Relaxed structures from a DFT study of a Ga dangling bond (backed by three N) near the interface of SiO2 on the polar faces of GaN

They can include metastable forms and reference structures, such as a clean host or a free molecule. Learned potentials proposed many of the starting structures, and made any amorphous part.

A reaction's end (Ga79H7N75O73Si33, net moment 1 μB), relaxed in r2SCAN:
267
Lattice="11.4786 0 0 -0.4415 11.4701 0 0.483 -0.349 25.1699" pbc="T T T"
N 2.297 8.868 0.438
N 8.453 7.219 0.512
N 4.588 11.131 0.605
N 9.375 4.199 0.701
N 6.243 4.897 0.747
N 3.216 5.751 0.718
N 0.112 6.498 0.717
N 5.404 8.028 0.69
N 1.884 0.48 0.846
N 1.004 3.486 0.85
N 10.704 9.58 0.827
N 7.716 10.37 0.844
N 10.309 1.204 0.907
N 7.192 1.942 0.898
N 4.105 2.739 0.965
Ga 4.067 9.365 1.222
Ga 8.008 5.448 1.27
Ga 1.874 7.08 1.267
Ga 10.248 7.752 1.256
Ga 7.193 8.564 1.328
Ga 1.023 10.108 1.321
Ga 6.753 0.129 1.387
Ga 3.713 0.899 1.353
Ga 8.972 2.448 1.439
Ga 2.758 4.012 1.438
Ga 11.117 4.756 1.364
Ga 4.992 6.218 1.375
Ga 0.558 1.721 1.502
Ga 5.874 3.202 1.527
Ga 9.449 10.905 1.496
N 10.246 7.789 3.246
N 4.087 9.331 3.222
N 6.747 0.134 3.346
N 3.674 0.904 3.332
N 11.142 4.737 3.321
N 8.054 5.509 3.259
N 4.981 6.269 3.315
N 1.893 7.06 3.25
N 7.185 8.549 3.28
N 1.017 10.084 3.282
N 0.579 1.691 3.421
N 8.947 2.451 3.39
N 5.863 3.204 3.44
N 2.762 3.991 3.371
N 9.413 10.859 3.419
Ga 0.115 6.536 3.907
Ga 8.502 7.274 3.939
Ga 5.409 8.062 3.925
Ga 2.344 8.829 3.932
Ga 10.737 9.553 3.949
Ga 1.907 0.39 3.967
Ga 10.284 1.183 4.027
Ga 7.186 1.913 4.012
Ga 4.079 2.692 4.005
Ga 0.995 3.488 4
Ga 9.371 4.253 3.966
Ga 6.311 5.01 3.984
Ga 3.211 5.784 3.951
Ga 7.631 10.328 3.974
Ga 4.539 11.093 3.962
N 1.893 0.389 5.921
N 7.173 1.923 5.948
N 0.996 3.47 5.931
N 9.369 4.253 5.917
N 6.302 5.011 5.932
N 3.226 5.771 5.898
N 0.126 6.531 5.88
N 8.504 7.284 5.903
N 5.424 8.057 5.898
N 2.348 8.836 5.895
N 10.745 9.565 5.902
N 7.633 10.33 5.929
N 4.544 11.098 5.926
N 10.284 1.171 5.973
N 4.075 2.701 5.955
Ga 8.938 2.459 6.542
Ga 11.147 4.74 6.534
Ga 1.906 7.046 6.51
Ga 10.269 7.798 6.54
Ga 9.413 10.826 6.549
Ga 6.754 0.135 6.572
Ga 3.649 0.9 6.559
Ga 0.593 1.679 6.57
Ga 5.857 3.223 6.558
Ga 2.749 4.003 6.56
Ga 8.052 5.517 6.596
Ga 4.981 6.279 6.577
Ga 7.187 8.553 6.574
Ga 4.112 9.318 6.574
Ga 1.013 10.089 6.577
N 1.932 7.05 8.441
N 6.766 0.14 8.529
N 3.644 0.903 8.511
N 0.608 1.67 8.527
N 8.922 2.456 8.469
N 5.846 3.229 8.506
N 2.719 4.014 8.503
N 11.144 4.719 8.478
N 4.987 6.275 8.543
N 10.266 7.801 8.495
N 7.201 8.557 8.541
N 4.131 9.318 8.547
N 9.434 10.814 8.499
N 8.035 5.511 8.56
N 1.016 10.095 8.554
Ga 10.269 1.175 9.021
Ga 0.162 6.524 9.006
Ga 7.166 1.949 9.137
Ga 4.052 2.731 9.067
Ga 9.377 4.222 9.133
Ga 2.338 8.803 9.146
Ga 4.547 11.134 9.13
Ga 1.909 0.398 9.234
Ga 0.977 3.461 9.19
Ga 6.266 4.985 9.241
Ga 3.213 5.775 9.19
Ga 8.517 7.285 9.206
Ga 5.463 8.03 9.21
Ga 10.748 9.547 9.21
Ga 7.675 10.342 9.173
N 10.235 1.186 10.899
N 3.992 2.759 10.95
N 0.226 6.521 10.877
N 7.129 1.956 11.087
N 9.365 4.205 11.071
N 3.229 5.762 11.126
N 2.381 8.82 11.098
N 7.743 10.367 11.122
N 4.542 11.155 11.111
N 0.904 3.429 11.212
N 8.52 7.268 11.186
N 5.491 8.052 11.23
N 10.792 9.492 11.248
N 1.931 0.408 11.295
N 6.221 4.955 11.253
Ga 4.14 9.347 11.49
Ga 11.113 4.84 11.613
Ga 6.803 0.16 11.71
Ga 3.752 1.048 11.744
Ga 0.436 1.575 11.71
Ga 8.924 2.418 11.674
Ga 5.723 3.118 11.727
Ga 10.361 7.603 11.685
Ga 9.539 10.91 11.684
Ga 2.719 3.99 11.803
Ga 8.023 5.445 11.766
Ga 1.895 7.015 11.822
Ga 7.279 8.615 11.89
Ga 1.092 10.037 11.926
Ga 4.925 6.269 11.961
O 10.664 6.031 13.078
O 10.956 0.327 13.195
O 4.882 2.022 13.205
H 2.739 3.875 13.323
O 8.928 1.984 13.437
O 6.198 11.278 13.447
O 8.2 5.262 13.551
O 7.419 8.919 13.685
O 1.427 9.752 13.679
O 4.85 6.371 13.788
Si 9.61 5.569 14.244
Si 9.815 0.922 14.26
Si 7.077 10.335 14.407
Si 4.962 2.384 14.812
O 3.085 7.993 14.835
O 8.495 11.11 14.752
O 6.052 3.606 14.876
Si 2.364 9.442 14.939
O 10.148 4.257 14.992
O 3.555 10.56 14.96
Si 3.934 6.635 15.092
O 2.858 5.411 15.25
O 9.577 6.847 15.236
O 3.511 2.848 15.356
O 10.561 1.672 15.481
O 5.434 1.148 15.728
O 0.988 3.452 15.672
O 6.107 10.201 15.715
Si 10.895 3.193 15.945
Si 2.498 3.98 15.916
O 7.341 5.843 16.012
Si 4.737 11.031 15.975
H 0.753 6.336 16.051
Si 6.768 4.308 16.155
O 1.544 9.505 16.319
Si 8.491 6.95 16.413
O 4.753 6.782 16.525
O 8.173 8.529 16.648
O 7.906 3.304 16.702
H 0.328 6.308 16.657
O 10.505 9.855 16.862
O 5.61 4.44 17.289
O 10.356 3.345 17.484
O 2.613 4.135 17.497
Si 0.499 9.586 17.522
Si 9.017 9.646 17.483
O 4.229 10.773 17.488
O 8.12 10.981 17.672
Si 5.261 5.935 17.841
O 9.107 6.465 17.832
Si 8.819 3.207 18.048
O 0.516 8.194 18.369
O 0.926 10.814 18.511
O 6.598 6.434 18.664
O 8.561 1.824 18.826
Si 2.744 4.867 18.911
O 4.061 5.821 18.912
Si 4.877 -0.193 19.015
Si 8.01 0.316 18.985
Si 8.135 5.979 19.042
O 9.351 9.182 19.006
O 6.419 0.263 19.131
O 8.356 4.37 19.087
O 1.456 5.8 19.213
O 3.988 1.144 19.267
Si 1.001 7.296 19.63
O 2.908 3.647 19.937
Si 1.199 -0.143 20.048
O 4.031 10.039 20.01
O 1.649 1.395 20.286
Si 3.13 2.091 20.277
O 2.292 8.021 20.275
O 8.148 11.08 20.333
O 8.605 6.635 20.434
Si 9.428 10.099 20.35
O 10.695 11.094 20.454
O 11.241 7.12 20.681
Si 2.878 9.371 20.95
O 1.675 10.448 21.041
Si 9.769 7.364 21.298
O 9.486 8.952 21.474
O 3.969 2.192 21.653
O 5.35 0.039 22.33
O 3.254 8.952 22.482
Si 4.834 1.479 22.798
O 9.648 6.75 22.817
O 5.737 8.965 23.407
O 4.917 4.474 23.508
O 11.06 4.6 23.541
O 1.125 7.656 23.506
O 6.048 2.242 23.567
O 9.777 2.236 23.617
O 8.361 4.42 23.632
O 2.325 5.049 23.56
O 1.117 1.201 23.729
O 6.97 6.568 23.657
O 7.787 -0.24 23.802
O 4.274 6.917 23.8
O 8.324 8.643 23.828
Si 2.288 8.714 23.783
Ga 5.599 10.705 23.779
O 9.912 10.66 23.822
O 3.696 1.043 23.941
Ga 0.761 5.908 23.925
Si 8.524 7.056 23.941
O 1.632 10.21 23.872
Si 9.79 3.776 24.046
Ga 6.602 4.009 23.966
Ga 10.854 0.901 24.103
Si 3.774 5.389 24.091
Si 5.733 7.566 24.089
Si 8.445 10.177 24.242
Si 2.308 0.29 24.255
H 7.646 1.56 25.041
H 1.497 3.083 24.996
H 11.132 9.352 24.98
H 4.666 2.413 25.12

A reaction's end (Ga79H7N75O73Si33, net moment 1 μB), relaxed in r2SCAN under constraints:
267
Lattice="11.4786 0 0 -0.4415 11.4701 0 0.483 -0.349 25.1699" pbc="T T T"
N 2.303 8.857 0.434
N 8.458 7.211 0.514
N 4.593 11.123 0.605
N 9.38 4.191 0.7
N 6.249 4.889 0.746
N 3.222 5.742 0.718
N 0.117 6.489 0.716
N 5.41 8.02 0.688
N 1.887 0.47 0.846
N 1.009 3.477 0.848
N 10.709 9.571 0.826
N 7.72 10.365 0.847
N 10.313 1.196 0.906
N 7.196 1.934 0.897
N 4.11 2.731 0.967
Ga 4.071 9.356 1.219
Ga 8.014 5.44 1.271
Ga 1.879 7.071 1.266
Ga 10.252 7.743 1.257
Ga 7.197 8.557 1.329
Ga 1.029 10.097 1.317
Ga 6.756 0.123 1.389
Ga 3.717 0.891 1.351
Ga 8.976 2.44 1.437
Ga 2.762 4.004 1.438
Ga 11.122 4.748 1.363
Ga 4.997 6.211 1.373
Ga 0.563 1.712 1.501
Ga 5.88 3.195 1.527
Ga 9.454 10.897 1.496
N 1.897 7.052 3.249
N 10.25 7.781 3.246
N 4.09 9.323 3.22
N 6.751 0.127 3.348
N 3.678 0.896 3.331
N 11.146 4.729 3.32
N 8.059 5.501 3.259
N 4.986 6.261 3.314
N 7.189 8.542 3.281
N 1.021 10.075 3.279
N 0.582 1.683 3.421
N 8.951 2.443 3.389
N 5.869 3.197 3.44
N 2.766 3.983 3.37
N 9.418 10.851 3.419
Ga 3.215 5.777 3.949
Ga 0.119 6.528 3.906
Ga 8.506 7.266 3.941
Ga 5.412 8.055 3.924
Ga 2.348 8.821 3.931
Ga 10.742 9.545 3.949
Ga 1.911 0.381 3.965
Ga 10.287 1.176 4.027
Ga 7.192 1.906 4.013
Ga 4.083 2.684 4.002
Ga 0.999 3.48 3.998
Ga 9.375 4.245 3.966
Ga 6.316 5.003 3.984
Ga 7.635 10.321 3.973
Ga 4.543 11.084 3.961
N 1.897 0.379 5.918
N 0.999 3.463 5.929
N 9.374 4.246 5.916
N 6.308 5.004 5.931
N 3.231 5.765 5.896
N 0.129 6.523 5.878
N 8.507 7.276 5.905
N 5.426 8.051 5.896
N 2.352 8.828 5.894
N 10.749 9.557 5.903
N 7.637 10.324 5.928
N 4.548 11.09 5.926
N 10.285 1.165 5.973
N 7.179 1.917 5.95
N 4.08 2.693 5.952
Ga 8.943 2.457 6.547
Ga 11.15 4.733 6.534
Ga 1.907 7.038 6.509
Ga 10.273 7.79 6.542
Ga 9.416 10.819 6.548
Ga 6.758 0.129 6.571
Ga 3.653 0.892 6.556
Ga 0.596 1.67 6.563
Ga 5.861 3.217 6.557
Ga 2.754 3.995 6.554
Ga 8.059 5.507 6.6
Ga 4.987 6.273 6.573
Ga 7.189 8.548 6.571
Ga 4.114 9.311 6.575
Ga 1.017 10.079 6.577
N 1.932 7.04 8.438
N 6.769 0.137 8.529
N 3.647 0.896 8.508
N 0.61 1.657 8.517
N 8.93 2.459 8.477
N 5.85 3.225 8.504
N 2.726 4.005 8.493
N 11.149 4.713 8.475
N 4.996 6.269 8.537
N 10.268 7.792 8.496
N 7.198 8.555 8.535
N 9.437 10.807 8.498
N 8.044 5.5 8.566
N 4.13 9.311 8.551
N 1.02 10.085 8.556
Ga 10.272 1.169 9.019
Ga 0.163 6.513 9.015
Ga 7.171 1.947 9.135
Ga 4.057 2.723 9.06
Ga 2.338 8.789 9.148
Ga 4.551 11.128 9.129
Ga 1.912 0.39 9.227
Ga 0.981 3.451 9.173
Ga 9.393 4.223 9.159
Ga 6.272 4.98 9.243
Ga 3.222 5.767 9.175
Ga 8.512 7.282 9.199
Ga 5.464 8.023 9.21
Ga 10.749 9.539 9.211
Ga 7.677 10.337 9.171
N 10.236 1.181 10.897
N 4 2.751 10.945
N 0.227 6.524 10.88
N 7.135 1.959 11.084
N 9.397 4.217 11.108
N 3.237 5.758 11.101
N 2.378 8.793 11.104
N 7.742 10.366 11.12
N 4.542 11.149 11.113
N 0.92 3.4 11.173
N 8.5 7.274 11.167
N 5.486 8.048 11.233
N 10.79 9.489 11.249
N 1.936 0.395 11.288
N 6.226 4.952 11.256
Ga 4.134 9.34 11.49
Ga 6.807 0.163 11.705
Ga 3.753 1.042 11.741
Ga 0.442 1.564 11.694
Ga 8.934 2.423 11.672
Ga 5.728 3.118 11.728
Ga 11.165 4.851 11.682
Ga 10.337 7.602 11.675
Ga 9.538 10.907 11.686
Ga 2.721 3.988 11.769
Ga 8.03 5.453 11.776
Ga 1.901 6.99 11.776
Ga 7.272 8.618 11.891
Ga 1.093 10.027 11.922
Ga 4.923 6.262 11.963
O 10.541 6.162 13.058
O 10.953 0.326 13.196
O 4.879 2.045 13.209
H 1.107 5.008 13.184
H 2.75 3.934 13.307
H 1.69 6.848 13.296
O 6.645 -0.159 13.446
O 8.92 1.985 13.432
O 8.138 5.338 13.578
O 7.409 8.943 13.686
O 1.452 9.754 13.671
O 4.796 6.378 13.79
Si 9.815 0.933 14.258
Si 9.56 5.631 14.252
Si 7.073 10.361 14.408
Si 4.948 2.427 14.812
O 8.494 11.127 14.764
O 6.037 3.65 14.879
O 10.146 4.286 14.917
O 3.15 8.075 14.91
Si 2.376 9.495 14.95
O 3.539 10.643 14.96
Si 3.931 6.675 15.123
O 3.493 2.909 15.331
O 2.82 5.484 15.325
O 9.601 6.848 15.316
O 10.566 1.709 15.462
O 5.424 1.203 15.744
O 0.968 3.523 15.673
O 6.096 10.241 15.712
Si 10.874 3.24 15.912
Si 2.484 4.024 15.936
Si 4.732 11.082 15.977
O 7.351 5.852 16.055
Si 6.756 4.323 16.17
O 1.529 9.575 16.312
O 4.779 6.792 16.541
Si 8.492 6.961 16.47
O 7.886 3.302 16.7
O 8.157 8.538 16.68
O 10.487 9.875 16.854
O 5.603 4.446 17.31
O 10.33 3.397 17.449
O 2.608 4.107 17.522
Si 0.48 9.594 17.513
Si 9.009 9.665 17.495
O 4.23 10.806 17.489
O 8.102 10.991 17.682
Si 5.254 5.94 17.862
O 9.097 6.491 17.894
Si 8.808 3.221 18.041
O 0.508 8.164 18.297
O 0.892 10.793 18.543
O 6.58 6.435 18.703
O 8.578 1.834 18.821
Si 2.729 4.867 18.925
O 4.04 5.828 18.917
Si 4.872 -0.172 19.019
Si 8.004 0.335 18.993
O 9.37 9.214 19.017
O 6.413 0.292 19.144
O 8.336 4.37 19.092
Si 8.115 5.979 19.081
O 1.439 5.801 19.209
O 3.977 1.16 19.273
Si 0.977 7.304 19.593
O 2.897 3.66 19.967
O 4.025 10.05 20.002
Si 1.187 -0.136 20.072
O 2.257 8.053 20.234
O 1.637 1.405 20.288
Si 3.119 2.099 20.29
O 8.143 11.099 20.341
Si 9.421 10.117 20.37
O 8.58 6.625 20.477
O 10.69 11.106 20.507
O 11.217 7.148 20.649
Si 2.869 9.378 20.937
O 1.684 10.472 21.061
Si 9.758 7.373 21.305
O 9.459 8.958 21.483
O 3.962 2.188 21.663
O 5.349 0.033 22.332
O 3.25 8.927 22.459
Si 4.835 1.474 22.802
O 9.666 6.759 22.828
O 5.732 8.958 23.405
O 4.922 4.467 23.506
O 11.064 4.591 23.537
O 1.128 7.647 23.503
O 6.053 2.236 23.567
O 9.782 2.227 23.616
O 8.367 4.414 23.63
O 2.329 5.041 23.56
O 1.122 1.187 23.725
O 6.976 6.561 23.655
O 7.79 -0.247 23.801
O 4.279 6.909 23.799
O 8.317 8.635 23.837
Si 2.296 8.7 23.773
Ga 5.602 10.699 23.78
O 9.914 10.65 23.824
O 3.701 1.037 23.948
Ga 0.764 5.899 23.925
Si 8.53 7.05 23.945
O 1.65 10.2 23.869
Si 9.795 3.768 24.044
Ga 6.607 4.003 23.965
Ga 10.858 0.892 24.102
Si 3.779 5.381 24.09
Si 5.738 7.558 24.087
Si 8.447 10.17 24.245
Si 2.315 0.279 24.255
H 7.649 1.552 25.041
H 1.503 3.074 24.995
H 11.136 9.342 24.979
H 4.671 2.406 25.121

A reaction's end (Ga79H7N75O73Si33, net moment 1 μB), relaxed in r2SCAN:
267
Lattice="11.4786 0 0 -0.4415 11.4701 0 0.483 -0.349 25.1699" pbc="T T T"
N 2.294 8.887 0.432
N 8.454 7.246 0.51
N 4.589 11.152 0.595
N 9.374 4.224 0.696
N 6.244 4.923 0.74
N 3.216 5.774 0.716
N 0.11 6.52 0.714
N 5.406 8.051 0.685
N 1.885 0.504 0.842
N 1.005 3.513 0.845
N 10.706 9.606 0.82
N 7.718 10.391 0.829
N 10.309 1.23 0.901
N 7.191 1.967 0.887
N 4.104 2.767 0.959
Ga 4.066 9.388 1.215
Ga 3.717 0.926 1.342
Ga 8.008 5.474 1.267
Ga 1.872 7.102 1.264
Ga 10.249 7.778 1.253
Ga 7.192 8.589 1.325
Ga 1.024 10.132 1.317
Ga 6.755 0.154 1.374
Ga 8.971 2.474 1.431
Ga 2.757 4.039 1.441
Ga 11.115 4.781 1.361
Ga 4.991 6.243 1.372
Ga 0.56 1.748 1.494
Ga 5.875 3.228 1.52
Ga 9.449 10.93 1.486
N 1.891 7.091 3.244
N 10.246 7.821 3.24
N 4.085 9.361 3.215
N 6.747 0.167 3.333
N 3.678 0.938 3.321
N 11.141 4.77 3.317
N 8.054 5.542 3.255
N 4.979 6.3 3.312
N 7.184 8.581 3.274
N 1.019 10.114 3.277
N 0.58 1.727 3.413
N 8.946 2.487 3.382
N 5.865 3.238 3.432
N 2.761 4.026 3.373
N 9.411 10.891 3.408
Ga 0.115 6.569 3.904
Ga 8.503 7.308 3.936
Ga 5.408 8.094 3.92
Ga 2.343 8.856 3.93
Ga 10.736 9.586 3.942
Ga 1.911 0.425 3.952
Ga 10.283 1.218 4.011
Ga 7.186 1.946 4.003
Ga 4.082 2.726 3.998
Ga 0.992 3.524 3.999
Ga 9.372 4.288 3.965
Ga 6.311 5.044 3.98
Ga 3.208 5.821 3.954
Ga 7.628 10.361 3.963
Ga 4.54 11.124 3.953
N 1.899 0.432 5.901
N 7.172 1.963 5.939
N 4.082 2.742 5.947
N 0.992 3.516 5.932
N 9.374 4.298 5.917
N 6.303 5.052 5.928
N 3.22 5.818 5.904
N 0.124 6.571 5.873
N 8.504 7.327 5.898
N 5.422 8.095 5.892
N 2.348 8.863 5.893
N 10.744 9.605 5.892
N 7.627 10.371 5.914
N 4.543 11.134 5.917
N 10.282 1.215 5.953
Ga 3.653 0.941 6.548
Ga 0.592 1.716 6.547
Ga 8.938 2.502 6.529
Ga 2.754 4.042 6.547
Ga 11.149 4.794 6.546
Ga 1.887 7.081 6.533
Ga 10.272 7.837 6.54
Ga 9.406 10.872 6.526
Ga 6.753 0.177 6.564
Ga 5.862 3.265 6.556
Ga 8.053 5.561 6.594
Ga 4.981 6.319 6.575
Ga 7.184 8.596 6.565
Ga 4.109 9.355 6.568
Ga 1.019 10.131 6.552
N 6.763 0.191 8.522
N 3.653 0.954 8.5
N 0.608 1.707 8.499
N 8.922 2.507 8.456
N 5.859 3.281 8.507
N 2.733 4.057 8.485
N 11.151 4.784 8.498
N 4.985 6.316 8.544
N 1.893 7.084 8.477
N 10.267 7.855 8.487
N 7.19 8.608 8.527
N 4.124 9.359 8.543
N 1.033 10.147 8.514
N 9.419 10.876 8.466
N 8.041 5.562 8.557
Ga 10.267 1.227 9.001
Ga 7.174 1.996 9.138
Ga 4.064 2.779 9.056
Ga 0.992 3.497 9.145
Ga 9.378 4.267 9.123
Ga 0.121 6.591 9.11
Ga 2.327 8.847 9.137
Ga 4.548 11.176 9.122
Ga 1.917 0.442 9.205
Ga 6.278 5.038 9.246
Ga 3.207 5.819 9.182
Ga 8.52 7.348 9.202
Ga 5.457 8.073 9.206
Ga 10.752 9.622 9.158
Ga 7.672 10.39 9.158
N 10.234 1.262 10.881
N 4.017 2.817 10.941
N 0.106 6.598 11.025
N 7.144 2.004 11.095
N 0.937 3.452 11.137
N 9.378 4.246 11.065
N 3.213 5.809 11.115
N 8.505 7.351 11.146
N 2.356 8.853 11.09
N 10.809 9.643 11.106
N 7.736 10.421 11.11
N 4.541 11.195 11.107
N 5.462 8.092 11.229
N 1.953 0.463 11.269
N 6.258 5.015 11.28
Ga 4.114 9.388 11.48
Ga 11.139 4.821 11.556
Ga 9.542 10.977 11.629
Ga 6.801 0.204 11.707
Ga 3.763 1.102 11.728
Ga 0.454 1.617 11.654
Ga 8.934 2.464 11.694
Ga 5.743 3.174 11.725
Ga 8.081 5.544 11.736
Ga 2.723 4.03 11.774
Ga 1.871 7.062 11.824
Ga 10.298 7.868 11.832
Ga 7.258 8.662 11.867
Ga 1.069 10.101 11.888
Ga 4.914 6.306 11.956
O 10.98 0.314 13.158
O 4.883 2.07 13.196
H 2.668 3.926 13.297
H 10.352 7.954 13.363
O 6.654 -0.085 13.459
O 9.024 2.021 13.462
O 8.526 5.341 13.477
O 11.188 5.257 13.484
O 1.445 9.768 13.633
O 7.302 8.953 13.667
H 0.505 5.755 13.757
O 4.784 6.276 13.791
Si 9.865 0.889 14.252
Si 9.781 5.343 14.424
Si 7.054 10.381 14.39
O 8.507 11.094 14.717
Si 4.953 2.417 14.803
O 3.113 8.011 14.806
O 6.117 3.573 14.895
Si 2.369 9.453 14.897
O 3.557 10.572 14.922
Si 3.889 6.617 15.091
O 3.492 2.936 15.285
O 9.9 4.031 15.312
O 2.707 5.476 15.287
O 9.855 6.642 15.384
O 10.642 1.531 15.525
O 5.352 1.178 15.746
O 6.106 10.261 15.718
O 0.916 3.481 15.776
Si 2.453 3.999 15.924
O 7.5 5.719 16.004
Si 4.709 11.051 15.966
Si 10.869 3.025 16.109
Si 6.83 4.222 16.205
O 1.549 9.494 16.279
O 4.746 6.724 16.509
Si 8.648 6.82 16.456
O 8.29 8.402 16.609
O 7.862 3.155 16.835
O 10.523 9.844 16.86
O 5.638 4.416 17.288
O 2.692 4.089 17.492
Si 0.52 9.556 17.497
Si 9.046 9.569 17.474
O 4.171 10.754 17.463
O 10.348 3.098 17.657
O 8.112 10.879 17.69
Si 5.273 5.901 17.837
O 9.164 6.363 17.917
Si 8.784 3.071 18.174
O 0.538 8.143 18.315
O 0.956 10.769 18.5
O 6.625 6.389 18.647
Si 2.766 4.832 18.906
O 4.085 5.785 18.922
Si 4.826 -0.244 18.999
Si 7.972 0.181 19.017
O 8.496 1.703 18.96
O 9.38 9.091 18.993
O 6.384 0.129 19.126
O 1.464 5.757 19.146
Si 8.138 5.902 19.089
O 8.34 4.289 19.164
O 3.99 1.124 19.262
Si 0.989 7.239 19.588
O 2.882 3.614 19.936
Si 1.177 -0.184 20.031
O 3.952 10.001 19.989
O 1.653 1.343 20.289
Si 3.124 2.06 20.276
O 2.26 7.957 20.275
Si 9.437 10.021 20.331
O 8.099 10.916 20.351
O 10.653 11.085 20.378
O 8.58 6.582 20.48
O 11.228 7.024 20.631
Si 2.823 9.321 20.944
O 1.595 10.37 21.043
Si 9.784 7.303 21.299
O 9.564 8.899 21.467
O 3.966 2.187 21.645
O 5.344 0.044 22.324
O 3.234 8.93 22.471
Si 4.838 1.488 22.794
O 9.667 6.736 22.836
O 5.738 8.979 23.396
O 4.91 4.479 23.511
O 11.071 4.6 23.537
O 1.101 7.68 23.512
O 6.056 2.255 23.55
O 9.774 2.251 23.614
O 8.36 4.429 23.623
O 2.324 5.078 23.555
O 1.122 1.221 23.721
O 6.979 6.588 23.655
O 7.789 -0.224 23.788
O 4.285 6.928 23.795
Si 2.276 8.727 23.784
O 8.34 8.662 23.802
Ga 5.603 10.717 23.772
O 9.916 10.682 23.809
O 3.702 1.065 23.942
Ga 0.754 5.925 23.925
Si 8.533 7.077 23.941
O 1.646 10.234 23.864
Si 9.79 3.791 24.041
Ga 6.601 4.023 23.96
Ga 10.858 0.922 24.098
Si 3.774 5.406 24.09
Si 5.739 7.582 24.084
Si 8.45 10.196 24.227
Si 2.313 0.312 24.252
H 7.647 1.587 25.031
H 1.5 3.115 24.991
H 11.135 9.374 24.973
H 4.658 2.447 25.114
